Relaxed structures: I-42d CaGeN2(001) on I-42d ZnGeAs2(100)

2 cells of CaGeN2(001) on 1 of ZnGeAs2(100), with [100] along [010]; the film is strained by +4.0% and +2.7% in the plane and −4.5% along its normal. The learned potential PET-MAD placed the film on the substrate, for up to three pairs of terminations. DFT then relaxed up to 6 Å on each side of the interface, with the rest of the substrate held and the rest of the film rigid, and the same atoms of each slab alone.

The interface (32 As, 22 Ca, 38 Ge, 44 N and 16 Zn atoms), relaxed in r2SCAN+rVV10:
152
Lattice="5.655 0 0 0 11.166 0 0 0 56" pbc="T T F"
Ge 5.215 6.124 7.071
Zn 0.009 0.007 8.576
As 1.708 1.556 8.716
As 4.008 9.549 8.874
As 4.843 4.76 8.988
As 0.979 6.553 9.034
Ge 2.759 0.016 10.294
Zn 0.159 2.689 10.253
Zn 2.913 5.554 10.339
Ge 5.576 8.371 10.375
As 4.245 1.413 11.706
As 1.444 4.167 11.747
As 4.203 6.988 11.817
As 1.402 9.747 11.757
Zn 0 0 13.164
Ge 2.828 2.792 13.164
Ge 0 5.583 13.164
Zn 2.828 8.374 13.164
As 1.417 1.396 14.578
As 4.241 4.187 14.574
As 1.41 6.979 14.578
As 4.241 9.77 14.581
Ge 2.828 0 15.991
Zn 0 2.792 15.991
Zn 2.828 5.583 15.991
Ge 0 8.374 15.991
As 4.238 1.396 17.405
As 1.414 4.187 17.409
As 4.245 6.979 17.405
As 1.414 9.77 17.401
Zn 0 0 18.819
Ge 2.828 2.792 18.819
Ge 0 5.583 18.819
Zn 2.828 8.374 18.819
As 1.417 1.396 20.233
As 4.241 4.187 20.229
As 1.41 6.979 20.233
As 4.241 9.77 20.236
Ge 2.828 0 21.646
Zn 0 2.792 21.646
Zn 2.828 5.583 21.646
Ge 0 8.374 21.646
As 4.238 1.396 23.06
As 1.414 4.187 23.064
As 4.245 6.979 23.06
As 1.414 9.77 23.057
Zn 2.818 8.356 24.44
Zn 0.004 0.015 24.492
Ge 2.842 2.804 24.464
Ge 5.642 5.575 24.499
As 4.218 9.741 25.836
As 1.432 1.442 25.894
As 4.181 4.205 25.925
As 1.415 6.997 25.863
Zn 5.644 2.804 27.316
Ge 5.609 8.342 27.273
Ge 2.812 11.123 27.253
Zn 2.779 5.686 27.385
As 4.421 1.12 28.682
As 4.55 6.717 28.679
As 1.271 9.861 28.705
As 1.186 4.352 28.908
Ge 2.986 2.872 29.389
Zn 3.13 8.492 29.407
N 3.216 3.183 31.151
N 3.356 8.904 31.285
Ge 1.623 4.112 31.493
Ca 4.39 6.955 31.599
Ca 4.319 1.222 31.656
Ge 1.774 9.632 31.655
N 2.272 0.054 32.422
N 0.493 2.956 32.439
N 2.318 5.578 32.407
N 0.544 8.525 32.473
Ge 1.348 1.458 33.215
Ge 1.397 6.99 33.214
Ca 4.16 4.071 33.267
Ca 4.222 9.627 33.372
N 5.502 0.509 33.899
N 5.516 6.075 33.885
N 2.694 2.293 34.222
N 2.685 7.846 34.268
Ge 4.167 1.365 34.934
Ca 1.332 4.179 34.858
Ge 4.179 6.926 34.932
Ca 1.354 9.755 34.901
N 5.151 8.332 35.749
N 5.15 2.743 35.763
N 3.29 5.516 35.776
N 3.285 11.106 35.776
Ca 1.403 1.356 36.633
Ge 4.233 4.149 36.63
Ca 1.403 6.939 36.633
Ge 4.233 9.732 36.63
N 2.819 3.217 37.474
N 5.646 5.081 37.472
N 2.819 8.8 37.474
N 5.646 10.664 37.472
Ca 4.232 1.358 38.311
Ge 1.403 4.15 38.315
Ca 4.232 6.941 38.311
Ge 1.403 9.733 38.315
N 0.463 2.754 39.162
N 2.348 5.545 39.16
N 0.463 8.337 39.162
N 2.348 11.128 39.16
Ge 1.405 1.357 40.006
Ca 4.231 4.148 40.009
Ge 1.405 6.94 40.006
Ca 4.231 9.731 40.009
N 2.819 2.289 40.848
N 2.819 7.872 40.848
N 5.647 0.425 40.85
N 5.647 6.008 40.85
Ge 4.231 1.358 41.691
Ca 1.405 4.15 41.687
Ge 4.231 6.941 41.691
Ca 1.405 9.733 41.687
N 5.175 2.754 42.536
N 3.291 5.545 42.538
N 5.175 8.337 42.536
N 3.291 11.128 42.538
Ca 1.403 1.356 43.385
Ge 4.233 4.149 43.382
Ca 1.403 6.939 43.385
Ge 4.233 9.732 43.382
N 2.82 3.206 44.194
N 2.82 8.789 44.194
N 5.641 5.064 44.261
N 5.641 10.647 44.261
Ca 4.22 1.353 45.058
Ge 1.409 4.099 45.065
Ca 4.22 6.936 45.058
Ge 1.409 9.682 45.065
N 0.497 2.644 45.81
N 0.497 8.227 45.81
N 2.307 5.431 46.04
N 2.307 11.014 46.04
Ca 4.307 4.217 46.747
Ca 4.307 9.8 46.747
Ge 1.399 1.307 46.777
Ge 1.399 6.89 46.777
N 5.563 0.5 47.621
N 2.802 2.216 47.608
N 5.563 6.083 47.621
N 2.802 7.799 47.608
Ge 4.469 1.818 48.331
Ge 4.469 7.401 48.331
Ca 1.396 4.125 48.509
Ca 1.396 9.708 48.509
N 5.043 3.347 48.916
N 5.043 8.93 48.916

The strained slab of I-42d CaGeN2(001) alone (22 Ca, 22 Ge and 44 N atoms), relaxed in r2SCAN+rVV10:
88
Lattice="5.655 0 0 0 11.166 0 0 0 32" pbc="T T F"
N 3.399 3.317 7.105
N 3.399 8.9 7.105
Ca 4.202 1.323 7.49
Ca 4.201 6.906 7.491
Ge 1.869 3.914 7.67
Ge 1.869 9.497 7.671
N 0.528 2.857 8.393
N 2.278 5.564 8.411
N 0.528 8.44 8.393
N 2.278 11.147 8.411
Ge 1.341 1.368 9.221
Ge 1.341 6.951 9.221
Ca 4.27 4.045 9.268
Ca 4.27 9.628 9.268
N 5.508 0.464 9.937
N 5.507 6.046 9.938
N 2.683 2.256 10.212
N 2.683 7.839 10.212
Ge 4.159 1.343 10.926
Ca 1.373 4.158 10.912
Ge 4.159 6.927 10.926
Ca 1.373 9.741 10.912
N 5.138 2.746 11.74
N 5.138 8.329 11.741
N 3.272 5.532 11.805
N 3.272 11.115 11.805
Ca 1.392 1.349 12.625
Ge 4.221 4.142 12.622
Ca 1.392 6.932 12.625
Ge 4.221 9.725 12.622
N 2.808 3.21 13.466
N 5.635 5.074 13.464
N 2.808 8.793 13.466
N 5.635 10.657 13.464
Ca 4.221 1.351 14.303
Ge 1.392 4.143 14.307
Ca 4.221 6.934 14.303
Ge 1.392 9.726 14.307
N 0.452 2.747 15.154
N 2.336 5.538 15.152
N 0.452 8.33 15.154
N 2.336 11.121 15.152
Ge 1.394 1.35 15.998
Ca 4.22 4.141 16.001
Ge 1.394 6.933 15.998
Ca 4.22 9.724 16.001
N 5.636 0.418 16.842
N 2.807 2.282 16.84
N 5.636 6.001 16.842
N 2.807 7.865 16.84
Ge 4.22 1.351 17.683
Ca 1.393 4.143 17.679
Ge 4.22 6.934 17.683
Ca 1.393 9.726 17.679
N 5.164 2.747 18.528
N 3.279 5.538 18.53
N 5.164 8.33 18.528
N 3.279 11.121 18.53
Ca 1.392 1.349 19.377
Ge 4.221 4.142 19.374
Ca 1.392 6.932 19.377
Ge 4.221 9.725 19.374
N 2.808 3.199 20.186
N 2.808 8.782 20.186
N 5.63 5.057 20.253
N 5.63 10.64 20.253
Ca 4.209 1.346 21.05
Ca 4.209 6.929 21.05
Ge 1.398 4.092 21.057
Ge 1.398 9.675 21.057
N 0.486 2.637 21.802
N 0.486 8.22 21.802
N 2.296 5.425 22.032
N 2.296 11.008 22.032
Ca 4.296 4.21 22.739
Ca 4.296 9.793 22.739
Ge 1.388 1.3 22.768
Ge 1.388 6.883 22.768
N 5.552 0.493 23.613
N 2.791 2.209 23.6
N 5.552 6.076 23.613
N 2.791 7.792 23.6
Ge 4.458 1.811 24.323
Ge 4.458 7.394 24.323
Ca 1.385 4.118 24.501
Ca 1.385 9.701 24.501
N 5.032 3.34 24.908
N 5.032 8.923 24.908

The interface (32 As, 22 Ca, 38 Ge, 44 N and 16 Zn atoms), relaxed in r2SCAN+rVV10:
152
Lattice="5.655 0 0 0 11.166 0 0 0 56" pbc="T T F"
As 1.062 0.611 7.236
As 4.942 9.987 7.338
Ge 2.905 10.941 8.733
Ge 0.466 8.264 8.808
Zn 0.352 2.243 8.892
Zn 2.192 6.415 9.087
As 1.391 4.216 10.018
As 4.122 1.42 10.095
As 4.322 7.1 10.072
As 1.526 9.775 10.365
Zn 5.608 0.058 11.535
Ge 2.806 2.842 11.535
Ge 5.593 5.573 11.501
Zn 2.9 8.329 11.628
As 1.417 1.396 12.967
As 4.241 4.187 12.963
As 1.41 6.979 12.967
As 4.241 9.77 12.971
Ge 2.828 0 14.381
Zn 0 2.792 14.381
Zn 2.828 5.583 14.381
Ge 0 8.374 14.381
As 4.238 1.396 15.795
As 1.414 4.187 15.798
As 4.245 6.979 15.795
As 1.414 9.77 15.791
Zn 0 0 17.208
Ge 2.828 2.792 17.208
Ge 0 5.583 17.208
Zn 2.828 8.374 17.208
As 1.417 1.396 18.622
As 4.241 4.187 18.619
As 1.41 6.979 18.622
As 4.241 9.77 18.626
Ge 2.828 0 20.036
Zn 0 2.792 20.036
Zn 2.828 5.583 20.036
Ge 0 8.374 20.036
As 4.238 1.396 21.45
As 4.245 6.979 21.45
As 1.414 9.77 21.446
As 1.414 4.187 21.453
Zn 0 0 22.863
Ge 2.828 2.792 22.863
Ge 0 5.583 22.863
Zn 2.828 8.374 22.863
As 1.408 1.364 24.275
As 4.271 4.164 24.259
As 1.416 7.008 24.284
As 4.197 9.807 24.301
Zn 2.91 5.618 25.631
Zn 5.617 2.715 25.706
Ge 0.019 8.464 25.674
Ge 2.793 0.013 25.761
As 1.556 4.078 26.892
As 4.349 7.024 27.058
As 4.12 1.421 27.204
As 1.302 9.86 27.256
Ge 0.166 5.481 28.213
Zn 2.62 8.106 28.294
Ge 2.475 2.641 28.692
Zn 5.098 10.992 28.72
As 4.57 3.798 29.378
As 1.435 6.74 29.874
N 4.577 10.46 30.464
N 4.474 4.598 31.038
Ge 3.244 0.011 31.402
Ge 2.976 5.596 31.373
Ca 5.558 8.64 31.439
Ca 0.236 2.834 31.553
N 1.986 10.083 32.222
N 3.749 7.065 32.285
N 3.858 1.468 32.351
N 1.934 4.409 32.398
Ca 5.623 5.675 32.935
Ge 2.81 8.508 32.986
Ge 2.918 2.955 33.079
Ca 0.097 0.098 33.288
N 1.435 2.012 33.842
N 1.347 7.626 33.762
N 4.245 9.421 33.856
N 4.257 3.841 34.037
Ca 2.89 0.148 34.69
Ca 2.814 5.718 34.651
Ge 5.652 8.493 34.73
Ge 0.053 2.931 34.786
N 0.962 9.921 35.532
N 4.782 1.498 35.589
N 4.755 7.126 35.636
N 0.998 4.286 35.669
Ge 0.053 0.13 36.456
Ca 2.879 2.921 36.459
Ge 0.053 5.713 36.456
Ca 2.879 8.504 36.459
N 1.467 1.062 37.298
N 4.295 4.781 37.3
N 1.467 6.645 37.298
N 4.295 10.364 37.3
Ge 2.879 0.131 38.141
Ca 0.053 2.922 38.137
Ge 2.879 5.714 38.141
Ca 0.053 8.505 38.137
N 3.823 1.527 38.986
N 1.939 4.318 38.988
N 3.823 7.11 38.986
N 1.939 9.901 38.988
Ca 0.051 0.129 39.835
Ge 2.881 2.921 39.832
Ca 0.051 5.712 39.835
Ge 2.881 8.504 39.832
N 1.467 1.99 40.676
N 4.294 3.853 40.674
N 1.467 7.573 40.676
N 4.294 9.436 40.674
Ca 2.88 0.131 41.513
Ge 0.052 2.923 41.517
Ca 2.88 5.714 41.513
Ge 0.052 8.506 41.517
N 4.766 1.526 42.364
N 0.996 4.318 42.362
N 4.766 7.109 42.364
N 0.996 9.901 42.362
Ge 0.053 0.13 43.208
Ca 2.879 2.921 43.211
Ge 0.053 5.713 43.208
Ca 2.879 8.504 43.211
N 4.295 4.77 44.02
N 4.295 10.353 44.02
N 1.462 1.045 44.087
N 1.462 6.628 44.087
Ge 2.885 0.08 44.891
Ca 0.041 2.917 44.883
Ge 2.885 5.663 44.891
Ca 0.041 8.5 44.883
N 1.973 4.208 45.636
N 1.973 9.791 45.636
N 3.783 1.413 45.866
N 3.783 6.996 45.866
Ca 0.128 0.199 46.573
Ge 2.874 2.871 46.602
Ca 0.128 5.782 46.573
Ge 2.874 8.454 46.602
N 1.384 2.064 47.447
N 4.277 3.78 47.433
N 1.384 7.647 47.447
N 4.277 9.363 47.433
Ge 0.29 3.382 48.157
Ge 0.29 8.965 48.157
Ca 2.872 0.106 48.335
Ca 2.872 5.689 48.335
N 0.863 4.911 48.742
N 0.863 10.494 48.742
